Relaxed structures from a DFT study of these cases:
- interstitial P in Ni2Si (Pnma)
- P on Si's site in Ni2Si (Pnma)
- P on Ni's site in Ni2Si (Pnma)

They can include metastable forms and reference structures, such as a clean host or a free molecule. Learned potentials proposed many of the starting structures, and made any amorphous part.

A periodic cell (Ni128PSi64), relaxed in r2SCAN:
193
Lattice="0 0 -14.0234 -9.8574 -7.398 -7.0117 -9.8574 7.398 7.0117" pbc="T T T"
Ni -10.708 -6.459 -17.944
Ni -9.027 -4.613 -17.105
Si -11.276 -4.623 -16.725
Si -6.306 -4.599 -16.739
Ni -12.524 -2.771 -16.086
Ni -7.592 -2.774 -16.088
Ni -10.041 -6.575 -15.462
Ni -14.985 -2.751 -15.458
Ni -10.055 -2.783 -15.474
Ni -5.129 -2.758 -15.466
Si -8.821 -4.657 -14.83
Si -13.712 -0.925 -14.825
Si -8.829 -0.925 -14.823
Si -3.88 -0.925 -14.808
Ni -11.484 -4.609 -14.465
Ni -6.528 -4.603 -14.46
Ni -16.447 -0.925 -14.46
Ni -11.443 -0.925 -14.437
Ni -6.564 -0.925 -14.446
Ni -1.6 -0.925 -14.393
Ni -13.144 -2.764 -13.601
Ni -8.252 -2.791 -13.614
Si -10.983 -6.457 -13.3
Si -15.835 -2.767 -13.24
Si -10.862 -2.788 -13.222
Si -5.966 -2.761 -13.229
Ni -9.652 -4.689 -12.586
Ni -14.576 -0.925 -12.594
Ni -9.642 -0.925 -12.578
Ni -4.721 -0.925 -12.567
Ni -12.124 -4.589 -11.99
Ni -7.173 -4.572 -11.992
Ni -17.043 -0.925 -11.996
Ni -12.105 -0.925 -11.974
Ni -7.19 -0.925 -11.963
Ni -2.266 -0.925 -11.955
Si -13.346 -2.763 -11.32
Si -8.448 -2.765 -11.334
Si -18.293 0.949 -11.341
Si -13.346 0.913 -11.32
Si -8.448 0.916 -11.334
Si -3.492 0.928 -11.305
Ni -15.616 -2.776 -10.966
Ni -15.616 0.926 -10.966
Ni -10.795 -6.409 -10.923
Ni -10.711 -2.764 -10.935
Ni -5.764 -2.759 -10.945
Ni -10.711 0.915 -10.935
Ni -5.764 0.91 -10.945
Ni -9.043 -4.593 -10.093
Ni -13.934 -0.925 -10.107
Ni -9.031 -0.925 -10.1
Ni -4.058 -0.925 -10.07
Ni -9.043 2.743 -10.093
Ni -13.908 2.767 -10.105
Ni -4.105 2.791 -10.098
Si -11.312 -4.58 -9.679
Si -6.368 -4.599 -9.722
Si -16.196 -0.925 -9.746
Si -11.293 -0.925 -9.706
Si -6.348 -0.925 -9.714
Si -1.445 -0.925 -9.743
Si -11.312 2.731 -9.679
Si -6.368 2.749 -9.722
Ni -12.536 -2.752 -9.056
Ni -7.62 -2.752 -9.081
Ni -12.536 0.902 -9.056
Ni -7.62 0.903 -9.081
Ni -17.429 0.982 -9.146
Ni -2.693 0.979 -9.078
Ni -7.564 4.536 -9.004
Ni -12.533 4.6 -9.039
Ni -10.064 -6.473 -8.454
Ni -14.98 -2.801 -8.491
Ni -5.17 -2.82 -8.487
Ni -14.98 0.951 -8.491
Ni -5.17 0.971 -8.487
Ni -10.064 4.624 -8.454
Ni -10.078 -2.764 -8.443
Ni -10.078 0.914 -8.443
Si -18.253 -0.925 -8.155
Si -8.834 -4.61 -7.81
Si -13.77 -0.925 -7.811
Si -8.834 -0.925 -7.813
Si -4.155 -0.925 -7.766
Si -13.756 2.781 -7.808
Si -8.834 2.76 -7.81
Si -3.904 2.801 -7.816
Si -8.889 6.473 -7.696
Ni -1.993 -0.925 -7.577
Ni -11.486 -4.607 -7.406
Ni -6.554 -4.619 -7.422
Ni -16.206 -0.925 -7.391
Ni -11.501 -0.925 -7.418
Ni -6.553 -0.925 -7.418
Ni -11.486 2.758 -7.406
Ni -6.554 2.769 -7.422
Ni -13.188 -2.772 -6.584
Ni -8.232 -2.767 -6.59
Ni -17.993 0.929 -6.606
Ni -13.188 0.923 -6.584
Ni -8.232 0.917 -6.59
Ni -3.4 0.949 -6.594
Ni -13.162 4.626 -6.575
Ni -8.253 4.602 -6.582
Si -10.888 -6.452 -6.201
Si -15.758 -2.804 -6.207
Si -10.909 -2.763 -6.196
Si -5.958 -2.78 -6.204
Si -10.909 0.914 -6.196
Si -5.958 0.931 -6.204
Si -15.758 0.954 -6.207
Si -10.888 4.602 -6.201
Ni -9.651 -4.601 -5.556
Ni -9.65 -0.925 -5.561
Ni -14.569 2.798 -5.555
Ni -9.651 2.751 -5.556
Ni -4.732 2.798 -5.558
Ni -9.678 6.473 -5.551
Ni -14.565 -0.925 -5.51
Ni -4.749 -0.925 -5.5
Ni -17.11 -0.925 -4.97
Ni -2.275 -0.925 -5.017
Ni -12.117 -4.611 -4.938
Ni -7.185 -4.611 -4.94
Ni -12.106 -0.925 -4.933
Ni -7.193 -0.925 -4.941
Ni -12.117 2.761 -4.938
Ni -7.185 2.761 -4.94
Si -13.369 -2.768 -4.302
Si -8.429 -2.77 -4.304
Si -13.369 0.919 -4.302
Si -8.429 0.92 -4.304
Si -3.479 0.933 -4.297
Si -18.206 1.014 -4.253
Si -13.349 4.62 -4.294
Si -8.436 4.599 -4.33
Ni -15.66 -2.781 -3.921
Ni -10.697 -2.769 -3.919
Ni -5.751 -2.766 -3.925
Ni -15.66 0.932 -3.921
Ni -10.697 0.92 -3.919
Ni -5.751 0.916 -3.925
Ni -10.708 4.61 -3.921
Ni -9.026 6.473 -3.21
Ni -13.944 -0.925 -3.074
Ni -9.009 -0.925 -3.08
Ni -4.058 -0.925 -3.068
Ni -13.962 2.757 -3.087
Ni -9.027 2.764 -3.082
Ni -4.051 2.782 -3.093
Si -16.199 -0.925 -2.697
Si -11.278 -0.925 -2.694
Si -6.347 -0.925 -2.706
Si -6.306 2.75 -2.716
Si -11.276 2.773 -2.702
Si -1.51 -0.925 -2.615
Ni -12.524 0.922 -2.063
Ni -7.592 0.925 -2.065
Ni -12.551 4.569 -2.066
Ni -7.572 4.566 -2.134
Ni -2.676 0.949 -2.027
Ni -17.422 1.013 -1.992
Ni -10.055 0.934 -1.451
Ni -14.985 0.901 -1.434
Ni -5.129 0.909 -1.443
Ni -10.041 4.725 -1.438
Si -13.762 2.748 -0.804
Si -8.821 2.808 -0.806
Si -3.899 2.767 -0.796
Ni -11.484 2.759 -0.442
Ni -6.528 2.754 -0.436
Ni -18.111 0.947 0.43
Ni -13.144 0.915 0.423
Ni -8.252 0.942 0.41
Ni -3.305 0.923 0.436
Ni -13.257 4.6 0.418
Ni -8.135 4.62 0.406
Ni -9.754 6.473 0.442
Si -10.983 4.608 0.723
Si -15.835 0.917 0.783
Si -10.862 0.939 0.801
Si -5.966 0.912 0.795
Ni -9.652 2.839 1.437
Ni -14.59 2.75 1.454
Ni -4.712 2.75 1.457
Ni -12.124 2.74 2.033
Ni -7.173 2.722 2.032
P -9.961 6.473 2.456
Si -13.337 4.615 2.715
Si -8.348 4.534 2.759
Ni -10.795 4.559 3.101
Ni -8.703 6.473 4.099

A periodic cell (Ni128PSi63), relaxed in r2SCAN:
192
Lattice="0 0 -14.0234 -9.8574 -7.398 -7.0117 -9.8574 7.398 7.0117" pbc="T T T"
Ni -10.702 -6.477 -17.941
Ni -9.015 -4.628 -17.107
Si -11.288 -4.627 -16.72
Si -6.378 -4.627 -16.726
Ni -12.529 -2.774 -16.08
Ni -7.611 -2.774 -16.075
Ni -10.068 -6.504 -15.453
Ni -14.993 -2.774 -15.468
Ni -10.069 -2.774 -15.467
Ni -5.14 -2.774 -15.467
Si -8.836 -4.634 -14.821
Si -13.746 -0.926 -14.822
Si -8.836 -0.915 -14.821
Si -3.887 -0.93 -14.828
Ni -11.471 -4.632 -14.437
Ni -6.56 -4.622 -14.443
Ni -16.416 -0.927 -14.448
Ni -11.471 -0.916 -14.437
Ni -6.56 -0.927 -14.443
Ni -1.612 -0.929 -14.444
Ni -13.157 -2.774 -13.601
Ni -8.249 -2.774 -13.603
Si -10.886 -6.491 -13.218
Si -15.826 -2.774 -13.227
Si -10.885 -2.774 -13.22
Si -5.973 -2.774 -13.222
Ni -9.65 -4.632 -12.573
Ni -14.579 -0.927 -12.58
Ni -9.65 -0.917 -12.573
Ni -4.715 -0.934 -12.583
Ni -12.113 -4.627 -11.962
Ni -7.185 -4.626 -11.965
Ni -17.042 -0.925 -11.967
Ni -12.113 -0.922 -11.962
Ni -7.185 -0.922 -11.965
Ni -2.248 -0.932 -11.959
Si -13.35 -2.774 -11.317
Si -8.427 -2.774 -11.319
Si -18.287 0.921 -11.322
Si -13.362 0.924 -11.317
Si -8.434 0.926 -11.326
Si -3.487 0.921 -11.315
Ni -10.699 -6.48 -10.941
Ni -15.626 -2.774 -10.947
Ni -10.701 -2.774 -10.936
Ni -5.776 -2.774 -10.938
Ni -15.636 0.924 -10.939
Ni -10.699 0.931 -10.941
Ni -5.764 0.921 -10.937
Ni -9.016 -4.625 -10.098
Ni -13.938 -0.923 -10.099
Ni -9.016 -0.924 -10.098
Ni -4.089 -0.925 -10.099
Ni -13.966 2.77 -10.092
Ni -9.013 2.777 -10.122
Ni -4.081 2.773 -10.093
Si -11.29 -4.627 -9.717
Si -6.364 -4.624 -9.717
Si -16.211 -0.925 -9.721
Si -11.29 -0.922 -9.717
Si -6.364 -0.924 -9.717
Si -1.431 -0.928 -9.701
Si -11.279 2.781 -9.717
Si -6.358 2.773 -9.72
Ni -12.525 -2.774 -9.07
Ni -7.605 -2.774 -9.07
Ni -17.462 0.917 -9.072
Ni -12.529 0.932 -9.073
Ni -7.605 0.928 -9.078
Ni -2.673 0.918 -9.061
Ni -12.534 4.624 -9.096
Ni -7.603 4.624 -9.077
Ni -10.069 -6.473 -8.463
Ni -14.98 -2.774 -8.483
Ni -10.068 -2.774 -8.456
Ni -5.143 -2.774 -8.454
Ni -14.992 0.937 -8.461
Ni -10.069 0.924 -8.463
Ni -5.142 0.934 -8.457
Ni -10.072 4.624 -8.488
Si -8.828 -4.625 -7.814
Si -13.755 -0.918 -7.812
Si -8.828 -0.924 -7.814
Si -3.919 -0.919 -7.814
Si -13.744 2.779 -7.816
Si -8.831 2.775 -7.828
Si -3.888 2.775 -7.81
Si -8.831 6.473 -7.828
Ni -11.481 -4.625 -7.429
Ni -6.554 -4.627 -7.433
Ni -1.652 -0.954 -7.415
Ni -16.352 -0.919 -7.431
Ni -11.481 -0.924 -7.429
Ni -6.554 -0.921 -7.433
Ni -11.469 2.778 -7.432
Ni -6.559 2.777 -7.436
Ni -13.172 -2.774 -6.594
Ni -8.243 -2.774 -6.592
Ni -18.097 0.911 -6.588
Ni -13.157 0.932 -6.591
Ni -8.242 0.928 -6.597
Ni -3.309 0.923 -6.587
Ni -13.148 4.624 -6.598
Ni -8.246 4.624 -6.606
Si -10.887 -6.474 -6.207
Si -15.741 -2.774 -6.216
Si -10.893 -2.774 -6.206
Si -5.973 -2.774 -6.21
Si -15.816 0.936 -6.208
Si -10.887 0.926 -6.207
Si -5.967 0.93 -6.212
Si -10.878 4.624 -6.204
Ni -9.65 -4.625 -5.564
Ni -14.562 -0.907 -5.553
Ni -9.65 -0.924 -5.564
Ni -4.733 -0.924 -5.564
Ni -14.572 2.783 -5.571
Ni -9.646 2.775 -5.565
Ni -4.721 2.777 -5.568
Ni -9.646 6.473 -5.565
Ni -7.193 -4.629 -4.958
Ni -17.035 -0.907 -4.961
Ni -7.193 -0.919 -4.958
Ni -7.185 2.775 -4.955
Ni -12.106 -4.622 -4.946
Ni -12.106 -0.926 -4.946
Ni -2.277 -0.923 -4.93
Ni -12.105 2.781 -4.947
Si -13.353 -2.774 -4.304
Si -8.426 -2.774 -4.304
Si -18.291 0.923 -4.314
Si -13.344 0.928 -4.303
Si -8.43 0.928 -4.31
Si -3.505 0.925 -4.305
Si -13.361 4.624 -4.315
Si -8.427 4.624 -4.323
Ni -15.634 -2.774 -3.928
Ni -10.698 -2.774 -3.92
Ni -5.811 -2.774 -3.92
Ni -15.621 0.929 -3.926
Ni -10.702 0.928 -3.917
Ni -5.779 0.926 -3.927
Ni -10.692 4.624 -3.902
Ni -13.938 -0.924 -3.081
Ni -9.015 -0.92 -3.084
Ni -4.109 -0.921 -3.081
Ni -13.946 2.775 -3.087
Ni -9.021 2.781 -3.089
Ni -4.08 2.773 -3.087
Ni -9.021 6.467 -3.089
Si -16.215 -0.923 -2.709
Si -11.288 -0.921 -2.696
Si -6.378 -0.922 -2.703
Si -1.421 -0.932 -2.706
Si -11.288 2.777 -2.689
Si -6.354 2.774 -2.71
Ni -17.463 0.922 -2.066
Ni -7.605 0.933 -2.06
Ni -2.672 0.918 -2.061
Ni -12.539 4.624 -2.072
Ni -7.597 4.624 -2.077
Ni -12.53 0.931 -2.049
Ni -14.999 0.915 -1.446
Ni -5.134 0.912 -1.45
Ni -10.068 0.956 -1.43
Ni -10.06 4.624 -1.349
Si -13.776 2.768 -0.802
Si -8.75 2.781 -0.824
Si -3.898 2.768 -0.801
Si -8.75 6.466 -0.824
Ni -11.509 2.803 -0.403
Ni -6.495 2.769 -0.419
Ni -18.099 0.921 0.414
Ni -13.166 0.926 0.425
Ni -8.239 0.938 0.424
Ni -3.3 0.917 0.42
Ni -13.173 4.624 0.426
Ni -8.118 4.624 0.416
Si -15.825 0.92 0.8
Si -10.886 0.943 0.805
Si -5.959 0.914 0.804
P -10.99 4.624 0.814
Ni -14.59 2.774 1.448
Ni -9.66 2.862 1.378
Ni -9.66 6.385 1.378
Ni -4.704 2.756 1.459
Ni -12.134 2.772 2.082
Ni -7.177 2.757 2.051
Si -13.414 4.624 2.714
Si -8.385 4.624 2.701
Ni -10.693 4.624 3.035
Ni -9.013 6.471 3.901

A periodic cell (Ni127PSi64), relaxed in r2SCAN:
192
Lattice="0 0 -14.0234 -9.8574 -7.398 -7.0117 -9.8574 7.398 7.0117" pbc="T T T"
Ni -10.7 -6.471 -17.963
Ni -9.016 -4.62 -17.108
Si -11.288 -4.622 -16.735
Si -6.331 -4.619 -16.718
Ni -12.532 -2.774 -16.092
Ni -7.591 -2.774 -16.092
Ni -10.064 -6.464 -15.482
Ni -14.998 -2.774 -15.489
Ni -10.062 -2.774 -15.473
Ni -5.108 -2.774 -15.464
Si -8.814 -4.621 -14.829
Si -13.758 -0.927 -14.83
Si -8.814 -0.928 -14.829
Si -3.844 -0.921 -14.821
Ni -11.482 -4.618 -14.452
Ni -1.528 -0.987 -14.475
Ni -11.482 -0.93 -14.452
Ni -6.546 -4.617 -14.443
Ni -16.41 -0.923 -14.436
Ni -6.546 -0.932 -14.443
Ni -13.178 -2.774 -13.611
Ni -8.22 -2.774 -13.609
Si -10.882 -6.466 -13.244
Si -15.74 -2.774 -13.237
Si -10.896 -2.774 -13.228
Si -5.945 -2.774 -13.222
Ni -9.643 -4.613 -12.589
Ni -14.575 -0.909 -12.573
Ni -9.643 -0.936 -12.589
Ni -4.711 -0.922 -12.584
Ni -12.115 -4.603 -11.968
Ni -7.174 -4.622 -11.966
Ni -12.115 -0.945 -11.968
Ni -7.174 -0.926 -11.966
Ni -2.249 -0.913 -11.98
Ni -17.032 -0.907 -11.949
Si -13.372 -2.774 -11.322
Si -8.412 -2.774 -11.327
Si -18.283 0.929 -11.313
Si -13.347 0.911 -11.323
Si -8.418 0.922 -11.317
Si -3.507 0.929 -11.318
Ni -10.69 -6.428 -10.967
Ni -10.69 0.88 -10.967
Ni -15.649 -2.774 -10.941
Ni -10.683 -2.774 -10.945
Ni -5.76 -2.774 -10.937
Ni -15.615 0.93 -10.928
Ni -5.781 0.928 -10.931
Ni -9 -4.618 -10.103
Ni -13.958 -0.936 -10.098
Ni -9 -0.931 -10.103
Ni -4.083 -0.924 -10.1
Ni -13.901 2.772 -10.101
Ni -9.048 2.777 -10.076
Ni -4.103 2.776 -10.098
Si -11.415 2.664 -9.821
Si -11.269 -4.606 -9.711
Si -6.359 -4.623 -9.713
Si -16.221 -0.92 -9.708
Si -11.269 -0.942 -9.711
Si -6.359 -0.925 -9.713
Si -1.445 -0.909 -9.721
Si -6.381 2.781 -9.709
Ni -12.532 -2.774 -9.076
Ni -7.6 -2.774 -9.068
Ni -17.453 0.936 -9.069
Ni -7.606 0.923 -9.07
Ni -2.679 0.934 -9.076
Ni -12.459 4.624 -9.057
Ni -12.541 0.864 -9.05
Ni -7.659 4.624 -9.024
P -10.131 4.624 -8.797
Ni -10.066 -6.488 -8.473
Ni -14.998 -2.774 -8.456
Ni -10.067 -2.774 -8.458
Ni -5.142 -2.774 -8.456
Ni -10.066 0.939 -8.473
Ni -5.145 0.926 -8.453
Ni -14.989 0.94 -8.443
Si -8.832 -4.626 -7.818
Si -13.759 -0.929 -7.806
Si -8.832 -0.922 -7.818
Si -3.899 -0.921 -7.813
Si -13.701 2.77 -7.809
Si -8.832 2.774 -7.751
Si -3.9 2.776 -7.818
Si -8.832 6.474 -7.751
Ni -11.385 2.836 -7.463
Ni -11.474 -4.626 -7.427
Ni -6.555 -4.619 -7.427
Ni -16.405 -0.919 -7.428
Ni -11.474 -0.922 -7.427
Ni -6.555 -0.929 -7.427
Ni -1.618 -0.918 -7.45
Ni -6.552 2.773 -7.425
Ni -13.162 -2.774 -6.589
Ni -8.241 -2.774 -6.593
Ni -18.095 0.928 -6.59
Ni -13.157 0.917 -6.582
Ni -8.229 0.905 -6.583
Ni -3.305 0.93 -6.598
Ni -13.151 4.624 -6.598
Ni -8.125 4.624 -6.512
Si -10.882 -6.488 -6.226
Si -15.827 -2.774 -6.211
Si -10.888 -2.774 -6.211
Si -5.966 -2.774 -6.201
Si -15.82 0.929 -6.205
Si -10.882 0.94 -6.226
Si -5.964 0.918 -6.202
Si -10.925 4.624 -6.072
Ni -9.65 -4.626 -5.563
Ni -14.587 -0.932 -5.561
Ni -9.65 -0.923 -5.563
Ni -4.722 -0.923 -5.565
Ni -14.568 2.772 -5.572
Ni -9.635 2.801 -5.563
Ni -4.718 2.758 -5.561
Ni -9.635 6.447 -5.563
Ni -12.121 -4.618 -4.95
Ni -12.121 -0.93 -4.95
Ni -2.268 -0.914 -5.011
Ni -12.106 2.762 -4.968
Ni -7.178 -4.616 -4.936
Ni -17.051 -0.92 -4.949
Ni -7.178 -0.932 -4.936
Ni -7.175 2.757 -4.937
Si -13.375 -2.774 -4.306
Si -8.43 -2.774 -4.31
Si -18.276 0.928 -4.305
Si -13.365 0.921 -4.307
Si -8.426 0.921 -4.301
Si -3.489 0.938 -4.311
Si -13.338 4.624 -4.305
Si -8.422 4.624 -4.27
Ni -15.658 -2.774 -3.922
Ni -10.7 -2.774 -3.93
Ni -5.745 -2.774 -3.918
Ni -15.638 0.921 -3.919
Ni -10.7 0.922 -3.94
Ni -5.758 0.92 -3.916
Ni -10.706 4.624 -3.852
Ni -13.96 -0.927 -3.086
Ni -9.016 -0.929 -3.085
Ni -4.044 -0.923 -3.09
Ni -13.941 2.774 -3.088
Ni -9.017 2.764 -3.077
Ni -4.101 2.785 -3.086
Ni -9.017 6.483 -3.077
Si -1.558 -0.814 -2.809
Si -16.238 -0.931 -2.697
Si -11.288 -0.926 -2.712
Si -6.331 -0.929 -2.695
Si -11.302 2.759 -2.71
Si -6.364 2.769 -2.696
Ni -17.463 0.926 -2.059
Ni -12.536 0.915 -2.064
Ni -7.596 0.914 -2.057
Ni -2.683 0.985 -2.038
Ni -12.535 4.624 -2.046
Ni -7.6 4.624 -2.046
Ni -10.064 0.916 -1.459
Ni -15.002 0.923 -1.441
Ni -5.131 0.909 -1.432
Ni -10.058 4.624 -1.432
Si -13.756 2.77 -0.801
Si -8.823 2.767 -0.798
Si -3.902 2.778 -0.794
Si -8.823 6.481 -0.798
Ni -11.476 2.767 -0.438
Ni -6.547 2.768 -0.416
Ni -18.086 0.944 0.429
Ni -13.162 0.919 0.414
Ni -8.238 0.922 0.421
Ni -3.3 0.932 0.43
Ni -13.175 4.624 0.411
Ni -8.239 4.624 0.413
Si -15.822 0.931 0.81
Si -10.882 0.918 0.779
Si -5.962 0.92 0.807
Si -10.893 4.624 0.777
Ni -14.579 2.773 1.447
Ni -9.655 2.778 1.448
Ni -9.655 6.469 1.448
Ni -4.729 2.781 1.451
Ni -12.125 2.763 2
Ni -7.194 2.77 2.063
Si -13.34 4.624 2.69
Si -8.418 4.624 2.682
Ni -10.738 4.624 3.106
Ni -9.048 6.471 3.947

A periodic cell (Ni127PSi64), relaxed in r2SCAN:
192
Lattice="0 0 -14.0234 -9.8574 -7.398 -7.0117 -9.8574 7.398 7.0117" pbc="T T T"
Ni -10.705 -6.472 -17.945
Ni -9.015 -4.625 -17.114
Si -11.287 -4.622 -16.725
Si -6.36 -4.638 -16.726
Ni -12.531 -2.774 -16.088
Ni -7.608 -2.774 -16.077
Ni -10.064 -6.464 -15.469
Ni -14.996 -2.774 -15.466
Ni -10.067 -2.774 -15.466
Ni -5.12 -2.774 -15.49
Si -8.813 -4.616 -14.833
Si -13.755 -0.929 -14.827
Si -8.813 -0.932 -14.833
Si -3.892 -0.922 -14.823
Ni -11.483 -4.62 -14.444
Ni -6.535 -4.613 -14.444
Ni -16.421 -0.925 -14.446
Ni -11.483 -0.929 -14.444
Ni -6.535 -0.936 -14.444
Ni -1.613 -0.927 -14.413
Ni -13.161 -2.774 -13.606
Ni -8.226 -2.774 -13.601
Si -10.902 -6.46 -13.217
Si -15.841 -2.774 -13.224
Si -10.892 -2.774 -13.222
Si -5.951 -2.774 -13.222
Ni -9.643 -4.62 -12.581
Ni -14.583 -0.934 -12.587
Ni -9.643 -0.929 -12.581
Ni -4.711 -0.935 -12.572
Ni -12.115 -4.618 -11.965
Ni -7.176 -4.624 -11.961
Ni -17.042 -0.922 -11.965
Ni -12.115 -0.93 -11.965
Ni -7.176 -0.925 -11.961
Ni -2.253 -0.923 -11.961
Si -13.364 -2.774 -11.326
Si -8.415 -2.774 -11.32
Si -18.293 0.924 -11.329
Si -13.316 0.935 -11.32
Si -8.451 0.914 -11.328
Si -3.491 0.924 -11.309
Ni -10.725 -6.458 -10.933
Ni -15.639 -2.774 -10.939
Ni -10.69 -2.774 -10.941
Ni -5.764 -2.774 -10.934
Ni -15.603 0.92 -10.943
Ni -10.725 0.909 -10.933
Ni -5.763 0.92 -10.936
Ni -9.008 -4.618 -10.097
Ni -13.955 -0.932 -10.108
Ni -9.008 -0.93 -10.097
Ni -4.08 -0.927 -10.095
Ni -13.923 2.765 -10.098
Ni -9.056 2.794 -10.128
Ni -4.082 2.772 -10.096
Si -11.273 -4.602 -9.706
Si -6.355 -4.625 -9.712
Si -16.22 -0.923 -9.717
Si -11.273 -0.947 -9.706
Si -6.355 -0.924 -9.712
Si -1.428 -0.922 -9.711
Si -6.351 2.769 -9.711
Si -11.362 2.65 -9.636
Ni -12.504 4.624 -9.154
Ni -12.542 -2.774 -9.076
Ni -7.591 -2.774 -9.069
Ni -17.46 0.924 -9.083
Ni -7.605 0.926 -9.084
Ni -2.671 0.923 -9.061
Ni -7.596 4.624 -9.065
Ni -12.56 0.841 -9.036
Ni -10.08 4.624 -8.553
Ni -15.008 -2.774 -8.454
Ni -10.063 -2.774 -8.45
Ni -5.121 -2.774 -8.451
Ni -15.003 0.932 -8.458
Ni -5.139 0.926 -8.455
Ni -10.074 -6.459 -8.445
Ni -10.074 0.911 -8.445
Si -8.809 -4.619 -7.814
Si -13.776 -0.932 -7.807
Si -8.809 -0.929 -7.814
Si -3.886 -0.924 -7.812
Si -13.749 2.772 -7.811
Si -8.839 2.772 -7.83
Si -3.897 2.778 -7.815
Si -8.839 6.475 -7.83
Ni -11.496 -4.608 -7.423
Ni -6.535 -4.621 -7.428
Ni -16.412 -0.924 -7.428
Ni -11.496 -0.94 -7.423
Ni -6.535 -0.928 -7.428
Ni -1.614 -0.911 -7.416
Ni -11.471 2.776 -7.401
Ni -6.564 2.775 -7.435
Ni -13.175 -2.774 -6.589
Ni -8.219 -2.774 -6.591
Ni -13.183 0.919 -6.579
Ni -8.239 0.926 -6.604
Ni -3.313 0.932 -6.59
Ni -18.064 0.952 -6.605
Ni -13.145 4.624 -6.607
Ni -8.266 4.624 -6.61
Si -10.9 -6.46 -6.203
Si -15.849 -2.774 -6.206
Si -10.902 -2.774 -6.201
Si -5.942 -2.774 -6.209
Si -15.801 0.929 -6.211
Si -10.9 0.912 -6.203
Si -5.967 0.93 -6.21
Si -10.862 4.624 -6.21
Ni -9.649 -4.617 -5.573
Ni -14.587 -0.94 -5.556
Ni -9.649 -0.932 -5.573
Ni -4.705 -0.913 -5.564
Ni -14.569 2.784 -5.56
Ni -9.645 2.764 -5.565
Ni -4.725 2.784 -5.575
Ni -9.645 6.483 -5.565
Ni -7.188 -4.647 -4.96
Ni -7.188 -0.901 -4.96
Ni -7.185 2.771 -4.953
Ni -12.116 -4.622 -4.946
Ni -2.199 -1.047 -4.877
Ni -17.046 -0.883 -4.95
Ni -12.116 -0.926 -4.946
Ni -12.11 2.772 -4.95
Si -13.357 -2.774 -4.305
Si -8.419 -2.774 -4.311
Si -18.308 0.935 -4.317
Si -13.349 0.926 -4.298
Si -8.436 0.925 -4.317
Si -3.459 0.914 -4.309
Si -13.348 4.624 -4.311
Si -8.426 4.624 -4.315
Ni -15.64 -2.774 -3.92
Ni -10.693 -2.774 -3.923
Ni -5.874 -2.774 -3.915
Ni -15.62 0.93 -3.925
Ni -10.705 0.923 -3.922
Ni -5.746 0.929 -3.931
Ni -10.707 4.624 -3.935
Ni -13.939 -0.923 -3.084
Ni -9.015 -0.924 -3.091
Ni -4.066 -0.916 -3.086
Ni -13.937 2.777 -3.083
Ni -9.013 2.774 -3.095
Ni -4.098 2.782 -3.097
Ni -9.013 6.473 -3.095
Si -16.208 -0.919 -2.699
Si -11.287 -0.926 -2.702
Si -6.36 -0.91 -2.703
Si -11.285 2.772 -2.699
Si -6.363 2.773 -2.706
Si -1.505 -0.8 -2.625
Ni -17.462 0.923 -2.072
Ni -7.602 0.926 -2.072
Ni -12.521 4.624 -2.054
Ni -7.603 4.624 -2.056
Ni -12.528 0.927 -2.049
Ni -2.703 1.009 -2.024
Ni -10.058 4.624 -1.506
Ni -14.996 0.924 -1.444
Ni -10.064 0.915 -1.446
Ni -5.146 0.918 -1.447
Si -13.743 2.773 -0.8
Si -8.822 2.759 -0.816
Si -3.919 2.781 -0.796
Si -8.822 6.488 -0.816
Ni -11.471 2.761 -0.404
Ni -6.555 2.774 -0.416
Ni -18.096 0.924 0.408
Ni -13.17 0.917 0.422
Ni -8.206 0.897 0.407
Ni -3.325 0.93 0.433
Ni -13.122 4.624 0.422
Ni -8.291 4.624 0.414
Si -10.804 4.624 0.708
Si -15.825 0.919 0.802
Si -10.902 0.911 0.807
Si -5.943 0.92 0.801
Ni -9.641 2.726 1.411
Ni -14.562 2.762 1.447
Ni -9.641 6.522 1.411
Ni -4.729 2.79 1.456
Ni -7.188 2.732 2.062
Ni -12.056 2.897 2.135
Si -13.542 4.624 2.652
Si -8.262 4.624 2.699
P -10.646 4.624 3.198
Ni -9.056 6.454 3.896
